Relaxed structures: Fm-3m BaS(100) on P42/ncm AuBr(001)

4 cells of BaS(100) on 5 of AuBr(001), with [01-1] along [120]; the film is strained by +3.5% and +3.5% in the plane and −1.1% along its normal. The learned potential PET-MAD placed the film on the substrate, for up to three pairs of terminations. DFT then relaxed up to 6 Å on each side of the interface, with the rest of the substrate held and the rest of the film rigid, and the same atoms of each slab alone.

The interface (30 Au, 24 Ba, 30 Br and 24 S atoms), relaxed in r2SCAN+rVV10:
108
Lattice="4.1836 8.3673 0 -8.3673 4.1836 0 0 0 50.4" pbc="T T F"
Br 0.002 2.089 7.476
Br -4.181 6.273 7.476
Br 0.002 6.273 7.476
Br -4.181 10.457 7.476
Br 0.002 10.457 7.476
Au -5.226 3.131 9.471
Au -1.042 3.131 9.471
Au -7.319 5.225 9.469
Au -3.136 5.225 9.469
Au 1.048 5.225 9.469
Au -5.226 7.314 9.471
Au -1.042 7.314 9.471
Au 3.141 7.314 9.471
Au -3.136 9.409 9.469
Au 1.048 9.409 9.469
Br -6.273 4.176 11.455
Br -2.089 4.176 11.455
Br -6.273 8.36 11.455
Br -2.089 8.36 11.455
Br 2.095 8.36 11.455
Br -4.184 2.092 13.758
Br 0 2.092 13.758
Br -4.184 6.276 13.758
Br 0 6.276 13.758
Br -4.184 10.459 13.758
Au -1.046 1.046 15.744
Au -3.138 3.138 15.744
Au 1.046 3.138 15.744
Au -5.23 5.23 15.744
Au -1.046 5.23 15.744
Au -3.138 7.321 15.744
Au 1.046 7.321 15.744
Au -5.23 9.413 15.744
Au -1.046 9.413 15.744
Au -3.138 11.505 15.744
Br -6.276 4.184 17.73
Br -2.092 4.184 17.73
Br 2.092 4.184 17.73
Br -2.092 8.367 17.73
Br 2.092 8.367 17.73
Br 0.05 2.072 20.021
Br -0.024 6.261 20.003
Br -4.162 10.447 20.029
Br -4.188 2.111 20.069
Br -4.21 6.303 20.053
Au -1.017 3.118 21.98
Au -5.263 3.159 22.05
Au -7.298 5.22 22.049
Au -3.153 5.228 22.007
Au 1.031 5.246 21.989
Au -1.069 7.338 21.994
Au 3.152 7.319 21.992
Au -5.253 7.371 22.043
Au -3.075 9.383 22.005
Au 1.063 9.381 22.009
Br -2.197 4.027 23.96
Br 2.146 4.344 24.029
Br 2.154 8.38 24.015
Br -6.232 4.261 24.091
Br -2.116 8.29 24.057
Ba 0.405 9.108 27.149
Ba -3.804 11.179 27.133
S -0.632 1.77 27.192
S -4.813 3.845 27.202
Ba -1.637 4.92 27.217
S 1.454 5.953 27.198
Ba -5.878 6.948 27.173
S -2.741 8.045 27.229
Ba -0.637 1.758 30.287
Ba -4.823 3.851 30.292
S -1.678 4.905 30.302
Ba 1.467 5.951 30.29
S -5.865 6.99 30.282
Ba -2.729 8.049 30.304
S 0.41 9.086 30.272
S -3.774 11.18 30.266
S -0.634 1.764 33.46
S -4.818 3.856 33.46
Ba -1.68 4.902 33.46
S 1.458 5.948 33.46
Ba -5.864 6.994 33.46
S -2.726 8.04 33.46
Ba 0.412 9.086 33.46
Ba -3.772 11.178 33.46
Ba -0.634 1.764 36.619
Ba -4.818 3.856 36.619
S -1.68 4.902 36.619
Ba 1.458 5.948 36.619
S -5.864 6.994 36.619
Ba -2.726 8.04 36.619
S 0.412 9.086 36.619
S -3.772 11.178 36.619
S -0.637 1.765 39.799
S -4.821 3.857 39.799
Ba -1.676 4.904 39.795
S 1.454 5.949 39.799
Ba -5.86 6.996 39.795
S -2.729 8.04 39.799
Ba 0.416 9.088 39.795
Ba -3.768 11.18 39.795
Ba -0.634 1.759 42.877
Ba -4.818 3.851 42.877
S -1.681 4.896 42.89
Ba 1.458 5.943 42.877
S -5.865 6.988 42.89
Ba -2.726 8.035 42.877
S 0.411 9.08 42.89
S -3.773 11.172 42.89

The strained slab of Fm-3m BaS(100) alone (24 Ba and 24 S atoms), relaxed in r2SCAN+rVV10:
48
Lattice="4.1836 8.3673 0 -8.3673 4.1836 0 0 0 28.8" pbc="T T F"
S -0.627 1.762 6.549
S -4.816 3.857 6.549
S 1.459 5.947 6.549
S -2.719 8.037 6.549
Ba -1.67 4.904 6.555
Ba -5.86 6.983 6.556
Ba 0.416 9.083 6.557
Ba -3.769 11.174 6.557
Ba -0.63 1.766 9.644
Ba -4.812 3.858 9.644
S -1.677 4.906 9.639
Ba 1.461 5.948 9.645
S -5.862 6.997 9.639
Ba -2.721 8.041 9.644
S 0.415 9.09 9.638
S -3.769 11.181 9.638
S -0.63 1.767 12.822
S -4.813 3.859 12.822
Ba -1.676 4.905 12.822
S 1.462 5.951 12.822
Ba -5.859 6.997 12.822
S -2.722 8.042 12.822
Ba 0.416 9.088 12.822
Ba -3.768 11.18 12.822
Ba -0.63 1.767 15.98
Ba -4.813 3.859 15.98
S -1.676 4.905 15.98
Ba 1.462 5.951 15.98
S -5.859 6.997 15.98
Ba -2.722 8.042 15.98
S 0.416 9.088 15.98
S -3.768 11.18 15.98
S -0.633 1.767 19.16
S -4.817 3.859 19.16
Ba -1.672 4.907 19.156
S 1.459 5.951 19.16
Ba -5.855 6.998 19.156
S -2.725 8.043 19.16
Ba 0.42 9.09 19.156
Ba -3.763 11.182 19.156
Ba -0.63 1.762 22.239
Ba -4.813 3.853 22.239
Ba 1.462 5.945 22.239
Ba -2.721 8.037 22.239
S -1.677 4.899 22.251
S -5.86 6.991 22.251
S 0.415 9.082 22.251
S -3.768 11.174 22.251
